Relaxed surfaces of InSbZr6 (Pm-3)

Miller indices refer to the conventional cell with roughly a = 5.7 Å. A slab's termination, or an adsorbate's site, needn't be the most stable one. Unless it was free, the lattice is the bulk crystal's, which may come from another functional.

A (100) slab (2 In, 2 Sb and 12 Zr atoms, net moment 3.3 μB), relaxed in r2SCAN with the first 8 atoms held:
16
Lattice="5.6344 0 0 0 5.6344 0 0 0 24.849" pbc="T T F"
In 0 0 10.317
Zr 2.817 1.397 10.317
Zr 2.817 4.237 10.317
Zr 0 2.817 11.715
Zr 1.397 0 13.134
Zr 4.237 0 13.134
Sb 2.817 2.817 13.134
Zr 0 2.817 14.554
Sb 2.817 2.817 7.534
Zr 1.419 0 7.669
Zr 4.216 0 7.669
Zr 0 2.817 8.699
Zr 2.817 1.449 15.862
Zr 2.817 4.185 15.862
In 0 0 16
Zr 0 2.817 17.244

A (100) slab (4 In, 4 Sb and 24 Zr atoms, net moment 9.1 μB), relaxed in r2SCAN with the first 14 atoms held:
32
Lattice="7.9682 0 0 0 7.9682 0 0 0 26.2688" pbc="T T F"
Sb 3.984 0 11.715
Zr 6.98 0.988 11.715
Zr 4.972 2.996 11.715
Sb 0 3.984 11.715
Zr 2.996 4.972 11.715
Zr 0.988 6.98 11.715
Zr 1.992 1.992 13.134
Zr 5.976 5.976 13.134
In 0 0 14.532
Zr 4.988 1.004 14.532
Zr 6.964 2.98 14.532
In 3.984 3.984 14.532
Zr 1.004 4.988 14.532
Zr 2.98 6.964 14.532
Zr 1.992 1.992 7.596
In 0.004 0.004 8.863
In 3.98 3.98 8.863
Zr 4.942 1.017 9.021
Zr 7.011 2.967 9.021
Zr 1.017 4.942 9.021
Zr 2.967 7.011 9.021
Zr 5.976 5.976 10.175
Zr 1.992 1.992 10.267
Zr 5.976 5.976 15.954
Zr 1.992 1.992 16.161
Zr 6.959 0.951 17.237
Zr 4.993 3.033 17.237
Zr 3.033 4.993 17.237
Zr 0.951 6.959 17.237
Sb 7.961 3.992 17.326
Sb 3.992 7.961 17.326
Zr 5.976 5.976 18.663

A (211) slab (5 In, 5 Sb and 30 Zr atoms, net moment 9 μB), relaxed in r2SCAN:
40
Lattice="7.9682 0 0 0 9.7591 0 0 0 25.3602" pbc="T T F"
Zr 1.216 2.642 7.745
Zr 6.81 7.501 7.752
Sb 4.026 1.537 8.141
Zr 6.045 3.888 8.076
In 3.957 6.398 8.088
Zr 1.872 8.761 8.094
Zr 7.099 0.834 8.674
Zr 0.934 5.749 8.741
Zr 2.993 4.04 9.82
Zr 5.001 8.916 9.802
Zr 1.986 0.816 10.315
Zr 5.986 5.693 10.269
In 0.009 3.261 10.419
Sb 7.95 8.147 10.432
Zr 5.021 2.427 10.918
Zr 2.932 7.329 10.869
Zr 6.969 0.821 12.101
Zr 0.994 5.702 12.129
In 3.984 0 12.68
Zr 2.006 2.448 12.669
Sb 3.984 4.88 12.68
Zr 5.962 7.311 12.692
Zr 6.975 4.057 13.231
Zr 1 8.938 13.259
Zr 2.947 7.332 14.442
Zr 5.037 2.431 14.491
Sb 0.018 1.612 14.929
In 7.959 6.498 14.941
Zr 5.982 8.943 15.045
Zr 1.983 4.066 15.091
Zr 4.976 5.72 15.54
Zr 2.967 0.843 15.558
Zr 7.034 4.01 16.619
Zr 0.869 8.925 16.686
Sb 3.942 8.222 17.22
Zr 6.096 0.999 17.266
In 4.011 3.361 17.272
Zr 1.923 5.871 17.284
Zr 1.158 2.258 17.608
Zr 6.752 7.117 17.615

A (201) slab (10 In, 10 Sb and 60 Zr atoms, net moment 17.7 μB), relaxed in r2SCAN:
80
Lattice="5.6344 0 0 0 25.1978 0 0 0 27.5989" pbc="T T F"
Sb 2.817 1.405 7.705
Zr 2.817 8.637 8.3
Zr 2.817 21.269 8.313
Zr 0 0.821 8.638
In 0 10.122 8.633
Zr 0 13.433 8.728
In 0 22.757 8.687
Zr 0 7.047 8.811
Zr 0 19.626 8.83
Zr 1.381 3.799 8.947
Zr 4.253 3.799 8.947
Zr 1.35 16.433 8.975
Zr 4.284 16.433 8.975
Zr 2.817 23.948 9.336
Zr 2.817 11.3 9.369
Sb 2.817 6.269 10.142
Sb 2.817 18.887 10.128
Zr 2.817 13.87 10.534
Zr 2.817 1.251 10.707
Zr 0 11.974 11.146
Zr 1.4 8.802 11.184
Zr 4.235 8.802 11.184
Zr 1.397 21.394 11.185
Zr 4.237 21.394 11.185
Zr 0 24.567 11.188
In 0 2.481 11.313
Zr 0 5.634 11.32
In 0 15.084 11.328
Zr 0 18.213 11.318
Zr 2.817 16.362 11.92
Zr 2.817 3.772 11.98
Sb 2.817 11.348 12.455
Sb 2.817 23.927 12.503
Zr 2.817 6.303 13.232
Zr 2.817 18.909 13.216
Zr 1.403 1.265 13.821
Zr 4.232 1.265 13.821
Zr 0 4.373 13.838
In 0 7.559 13.799
Zr 0 10.746 13.761
Zr 1.403 13.854 13.777
Zr 4.232 13.854 13.777
Zr 0 16.974 13.838
In 0 20.158 13.799
Zr 0 23.343 13.761
Zr 2.817 8.815 14.367
Zr 2.817 21.408 14.383
Sb 2.817 3.77 15.144
Sb 2.817 16.389 15.096
Zr 2.817 11.347 15.619
Zr 2.817 23.955 15.679
In 0 0.035 16.27
Zr 0 9.485 16.279
In 0 12.638 16.286
Zr 0 22.103 16.281
Zr 1.4 6.317 16.414
Zr 4.235 6.317 16.414
Zr 0 15.75 16.411
Zr 1.397 18.922 16.413
Zr 4.237 18.922 16.413
Zr 0 3.144 16.453
Zr 2.817 13.868 16.892
Zr 2.817 1.248 17.065
Sb 2.817 8.85 17.457
Sb 2.817 21.43 17.471
Zr 2.817 3.818 18.229
Zr 2.817 16.368 18.263
Zr 1.35 23.884 18.624
Zr 4.284 23.884 18.624
Zr 1.381 11.32 18.651
Zr 4.253 11.32 18.651
Zr 0 8.072 18.788
Zr 0 20.69 18.769
Zr 0 1.686 18.87
In 0 17.56 18.911
In 0 4.997 18.966
Zr 0 14.298 18.961
Zr 2.817 6.481 19.299
Zr 2.817 19.047 19.286
Sb 2.817 13.714 19.894

A (111) slab (8 In, 8 Sb and 48 Zr atoms, net moment 3.1 μB), relaxed in r2SCAN:
64
Lattice="7.9682 0 0 0 13.8014 0 0 0 28.0121" pbc="T T F"
Sb 7.945 13.786 7.769
Zr 4.818 0.517 8.396
Zr 2.089 2.42 8.381
Zr 5.093 3.696 8.443
Zr 1.083 10.797 8.396
Zr 0.677 7.583 8.457
Zr 6.162 9.482 8.459
In 0.021 4.584 9.113
In 3.958 11.517 9.193
Zr 2.994 5.082 9.95
Zr 6.06 6.935 9.945
Zr 2.014 0.006 9.962
Zr 6.936 1.749 9.97
Zr 2.942 8.673 9.96
Zr 6.946 12.042 9.989
Sb 3.976 2.266 10.76
Sb 0.005 9.236 10.788
Zr 1.001 6.386 11.448
Zr 1.047 2.895 11.495
Zr 5.945 4.561 11.46
Zr 5.022 9.745 11.502
Zr 1.957 11.478 11.536
Zr 4.954 13.259 11.554
In 7.964 0.003 12.377
In 3.989 6.9 12.358
Zr 2.982 0.6 13.213
Zr 5.955 2.288 13.208
Zr 3.016 4.017 13.182
Zr 6.971 7.506 13.189
Zr 1.969 9.181 13.203
Zr 6.995 10.908 13.22
Sb 0 4.612 13.982
Sb 3.984 11.49 14.03
Zr 5.998 0.012 14.804
Zr 1.002 1.7 14.799
Zr 4.958 5.194 14.792
Zr 2.015 6.921 14.809
Zr 4.982 8.595 14.823
Zr 0.968 12.084 14.831
In 3.988 2.297 15.635
In 7.963 9.202 15.654
Zr 6.999 2.843 16.459
Zr 2.028 4.623 16.476
Zr 6.93 6.356 16.51
Zr 2.937 13.207 16.517
Zr 2.983 9.716 16.564
Zr 6.008 11.541 16.552
Sb 3.979 6.866 17.224
Sb 0.008 0.034 17.252
Zr 5.016 0.551 18.042
Zr 5.006 4.06 18.023
Zr 1.97 2.294 18.05
Zr 1.042 7.429 18.053
Zr 5.893 9.167 18.067
Zr 0.99 11.02 18.062
In 0.026 4.584 18.819
In 3.963 11.518 18.899
Zr 7.134 1.783 19.616
Zr 2.901 5.305 19.616
Zr 5.791 6.62 19.553
Zr 3.307 8.518 19.555
Zr 6.86 12.406 19.569
Zr 1.895 13.681 19.632
Sb 4.007 2.316 20.243

A (110) slab (3 In, 3 Sb and 18 Zr atoms, net moment 3.7 μB), relaxed in r2SCAN with the first 8 atoms held:
24
Lattice="5.6344 0 0 0 7.9682 0 0 0 25.9642" pbc="T T F"
Sb 2.817 0 11.484
In 0 3.984 11.484
Zr 2.817 4.972 12.472
Zr 0 6.964 12.488
Zr 1.397 1.992 13.476
Zr 4.237 1.992 13.476
Zr 0 4.988 14.464
Zr 2.817 6.98 14.48
In 0 0.124 7.678
Sb 2.817 3.869 7.724
Zr 0 3.113 8.44
Zr 2.817 0.962 8.496
Zr 1.4 5.961 9.465
Zr 4.235 5.961 9.465
Zr 0 1.022 10.492
Zr 2.817 2.937 10.582
In 0 0.015 15.424
Sb 2.817 3.977 15.411
Zr 2.817 1.036 16.551
Zr 0 2.966 16.575
Zr 1.4 5.939 17.354
Zr 4.235 5.939 17.354
Zr 0 0.741 18.322
Zr 2.817 3.261 18.301

A (210) slab (10 In, 10 Sb and 60 Zr atoms, net moment 20.1 μB), relaxed in r2SCAN:
80
Lattice="5.6344 0 0 0 25.1978 0 0 0 27.5989" pbc="T T F"
In 0 25.08 7.651
Zr 0 5.206 8.291
Zr 0 17.799 8.321
Zr 2.817 0.522 8.686
Sb 2.817 16.357 8.711
Sb 2.817 3.729 8.75
Zr 2.817 6.832 8.794
Zr 2.817 12.952 8.773
Zr 2.817 19.429 8.821
Zr 1.429 22.68 8.922
Zr 4.206 22.68 8.922
Zr 1.47 10.114 8.996
Zr 4.164 10.114 8.996
Zr 0 2.501 9.369
Zr 0 15.113 9.357
In 0 7.592 10.064
In 0 20.202 10.081
Zr 0 12.571 10.538
Zr 0 0.006 10.658
Zr 2.817 1.903 11.222
Zr 1.395 5.049 11.211
Zr 4.239 5.049 11.211
Zr 2.817 14.483 11.165
Zr 1.399 17.639 11.205
Zr 4.235 17.639 11.205
Zr 2.817 8.215 11.293
Zr 2.817 20.788 11.313
Sb 2.817 23.967 11.308
Sb 2.817 11.366 11.368
Zr 0 10.083 11.968
Zr 0 22.673 11.988
In 0 2.522 12.498
In 0 15.099 12.463
Zr 0 7.55 13.198
Zr 0 20.162 13.211
Zr 2.817 3.13 13.736
Zr 2.817 15.734 13.721
Sb 2.817 6.299 13.799
Zr 1.397 12.604 13.792
Zr 4.237 12.604 13.792
Sb 2.817 18.898 13.799
Zr 1.397 25.192 13.807
Zr 4.237 25.192 13.807
Zr 2.817 9.469 13.863
Zr 2.817 22.063 13.878
Zr 0 5.049 14.401
Zr 0 17.635 14.388
In 0 10.077 15.101
In 0 22.698 15.136
Zr 0 2.516 15.631
Zr 0 15.124 15.611
Sb 2.817 1.233 16.231
Zr 2.817 4.384 16.306
Sb 2.817 13.83 16.291
Zr 2.817 17.009 16.285
Zr 1.395 7.55 16.387
Zr 4.239 7.55 16.387
Zr 2.817 10.696 16.377
Zr 1.399 20.157 16.394
Zr 4.235 20.157 16.394
Zr 2.817 23.314 16.434
Zr 0 12.593 16.941
Zr 0 0.028 17.061
In 0 5.006 17.535
In 0 17.595 17.518
Zr 0 10.098 18.23
Zr 0 22.684 18.242
Zr 1.47 2.485 18.603
Zr 4.164 2.485 18.603
Zr 1.429 15.116 18.677
Zr 4.206 15.116 18.677
Zr 2.817 5.767 18.805
Sb 2.817 8.87 18.848
Zr 2.817 18.368 18.778
Zr 2.817 24.844 18.826
Zr 2.817 12.077 18.913
Sb 2.817 21.44 18.888
Zr 0 7.393 19.308
Zr 0 19.998 19.278
In 0 12.717 19.947

A (221) slab (12 In, 12 Sb and 72 Zr atoms, net moment 6.8 μB), relaxed in r2SCAN:
96
Lattice="12.5989 0 0 -5.0396 15.1187 0 0 0 26.2688" pbc="T T F"
Sb 1.221 0.308 7.703
Zr 8.635 6.359 7.749
Zr 6.195 13.876 7.72
Zr 8.664 0.506 8.216
Zr 6.112 8.067 8.205
Zr -0.494 4.872 8.549
Zr 5.862 4.949 8.492
In 2.617 5.185 8.473
Zr -3.071 12.509 8.502
Zr 3.347 12.495 8.506
In 0.067 12.764 8.471
Zr 11.283 1.59 8.977
Zr 8.722 9.204 9.033
Zr 3.783 0.404 9.258
Zr 8.862 4.043 9.4
Zr 1.286 7.928 9.355
Zr 6.336 11.56 9.425
Sb 6.328 2.099 9.474
Sb 3.803 9.655 9.47
Zr 1.272 2.573 9.753
Zr -1.255 10.194 9.789
Zr -1.899 6.691 10.227
Zr 4.434 6.707 10.364
In 7.536 6.668 10.45
Zr -4.438 14.202 10.374
Zr 1.915 14.249 10.359
In 5.036 14.213 10.442
Zr 3.796 3.399 10.738
Zr 1.258 10.945 10.724
Zr 1.212 5.734 11.123
Zr -1.312 13.258 11.117
Zr 8.838 1.845 11.226
Sb -1.245 3.78 11.272
Zr 6.31 9.414 11.256
Sb -3.775 11.339 11.303
Zr 6.313 4.159 11.761
Zr 3.778 11.712 11.754
In 2.513 0.877 12.127
In -0.009 8.447 12.137
Zr 9.461 8.421 12.13
Zr 11.946 0.839 12.181
Zr 5.657 0.864 12.203
Zr 3.121 8.421 12.191
Zr 8.835 5.001 12.674
Zr 6.301 12.543 12.724
Zr 1.272 3.607 13.083
Sb 3.786 5.465 13.138
Zr -1.264 11.152 13.088
Sb 1.253 13.013 13.131
Zr 6.303 7.326 13.181
Zr 3.768 14.871 13.185
Zr -1.262 5.936 13.544
Zr -3.796 13.477 13.595
Zr 4.422 2.496 14.066
In 7.567 2.483 14.142
Zr 10.732 2.521 14.087
In 5.048 10.032 14.131
Zr 1.919 10.057 14.078
Zr 8.178 10.057 14.138
Zr 1.261 6.766 14.514
Zr -1.273 14.319 14.508
Zr 1.241 1.515 15.043
Sb 8.814 7.14 14.966
Zr -1.27 9.064 15.013
Sb 6.284 14.699 14.997
Zr 3.828 12.745 15.145
Zr 6.352 5.22 15.152
Zr 3.782 7.534 15.545
Zr 1.243 15.079 15.531
In 0.004 4.266 15.827
In -2.496 11.81 15.819
Zr 3.124 4.229 15.909
Zr 9.478 4.277 15.895
Zr 0.606 11.771 15.904
Zr 6.938 11.787 16.041
Zr 8.807 0.787 16.516
Zr 6.294 8.285 16.48
Sb 3.751 1.261 16.795
Zr -1.296 6.918 16.844
Sb 1.237 8.823 16.799
Zr 3.754 10.551 16.914
Zr -3.823 14.435 16.869
Zr 6.296 2.956 17.011
Zr 8.916 9.274 17.236
Zr 11.395 1.769 17.292
Zr 5.533 13.607 17.72
In 4.972 5.715 17.798
Zr 1.692 5.984 17.763
Zr 8.111 5.969 17.766
In 2.423 13.294 17.795
Zr -0.822 13.529 17.777
Zr 1.415 2.854 18.053
Zr -1.073 10.411 18.064
Zr -1.156 4.603 18.549
Zr -3.596 12.119 18.519
Sb 8.858 3.052 18.566

A (312) slab (7 In, 7 Sb and 42 Zr atoms, net moment 12.4 μB), relaxed in r2SCAN with the first 18 atoms held:
56
Lattice="9.7591 0 0 -3.253 12.1717 0 0 0 25.1675" pbc="T T F"
Zr 5.686 8.051 10.897
Zr -2.433 11.087 10.903
Zr 2.433 7.171 11.638
Zr 4.073 10.207 11.644
Zr 0.82 2.18 12.018
In 0 5.216 12.024
Sb 4.88 5.216 12.024
Zr -0.82 8.252 12.03
Zr 5.686 0.226 12.403
Zr 7.326 3.262 12.409
Zr 4.073 2.382 13.15
Zr -0.82 11.518 13.144
Zr 8.939 0.428 13.535
Zr 7.326 6.527 13.523
Sb 1.627 9.563 13.529
In 6.506 9.563 13.529
Zr 2.433 4.573 13.909
Zr 4.073 7.609 13.915
In 6.346 4.387 7.613
Zr 7.439 1.498 7.724
Sb 1.636 4.249 7.697
Zr 5.864 7.482 7.796
Zr 3.927 2.291 7.918
Zr -0.619 11.418 8.123
Zr 5.619 10.725 8.617
Zr 0.849 1.435 8.687
Zr 4.026 5.685 9.037
In 3.223 8.654 8.991
Sb -1.592 8.721 9.127
Zr 2.519 11.793 9.062
Zr 0.712 6.637 9.289
Zr -0.838 3.661 9.369
Zr 5.696 2.763 10.096
Zr 7.324 5.886 10.148
Zr 0.863 9.993 10.514
In 3.264 0.866 10.559
Sb 8.145 0.863 10.572
Zr 2.465 3.897 10.553
Zr -0.831 3.692 14.687
Zr 0.832 6.76 14.669
In 6.478 1.744 14.928
Sb 1.635 1.754 14.968
Zr 5.668 4.75 14.991
Zr 4.046 10.839 15.103
Zr -0.861 8.927 15.373
Zr 0.907 11.871 15.465
Zr -2.454 11.104 16.028
Zr 5.781 8.088 16.158
Zr 2.304 8.917 16.404
Zr 4.015 2.85 16.522
In 3.373 6.027 16.516
Sb -1.602 6.104 16.455
Zr 8.899 1.288 16.761
Zr 0.935 4.199 16.818
Zr 7.053 3.412 17.343
Zr 6.083 0.41 17.514

A (321) slab (7 In, 7 Sb and 42 Zr atoms, net moment 13 μB), relaxed in r2SCAN with the first 20 atoms held:
56
Lattice="9.7591 0 0 3.253 12.1717 0 0 0 25.541" pbc="T T F"
Zr 2.433 4.566 10.879
Zr 10.579 7.616 10.885
Zr 8.939 5.425 11.644
Zr 7.326 8.475 11.65
Zr 2.433 1.311 12.024
Zr 4.073 7.383 12.012
Sb 4.88 10.433 12.018
In 9.759 10.433 12.018
Zr 8.939 0.219 12.385
Zr 7.326 3.269 12.391
Zr 5.686 1.078 13.15
Zr 4.073 4.128 13.156
Zr 0.82 3.036 13.517
Sb 1.627 6.086 13.523
In 6.506 6.086 13.523
Zr 12.192 9.136 13.529
Zr 8.939 8.044 13.891
Zr 7.326 11.094 13.897
Zr 5.686 8.903 14.656
Zr 4.073 11.953 14.662
Zr 9.08 1.998 7.714
Sb 11.286 11.388 7.673
Zr 5.561 1.178 7.986
Zr 4.217 4.23 8.178
Zr 10.462 4.933 8.646
Zr 2.448 2.066 8.78
Zr 7.321 3.802 9.016
In 3.207 6.936 9.068
Sb 8.096 6.949 9.097
Zr 9.158 9.83 9.072
Zr 5.611 8.956 9.392
Zr 4.057 11.983 9.379
Zr 12.22 9.783 10.112
Zr 7.261 0.698 10.186
Zr 7.321 11.696 10.394
Zr 5.714 5.635 10.52
Sb 4.881 2.61 10.596
In 9.745 2.605 10.57
In 3.249 1.734 14.949
Sb 8.114 1.746 14.946
Zr 10.561 10.891 15.013
Zr 8.917 4.799 15.056
Zr 4.057 6.775 15.372
Zr 5.672 3.719 15.492
Zr 2.425 4.557 16.095
Zr 10.641 7.586 16.218
Sb 8.199 9.575 16.44
Zr 7.27 6.645 16.499
In 3.295 9.576 16.476
Zr 5.657 0.572 16.577
Zr 0.761 2.316 16.794
Zr 5.841 11.597 16.878
Zr 8.716 0.128 17.368
Zr 7.552 3.069 17.55
Zr 3.809 2.326 17.78
In 9.746 5.194 17.889
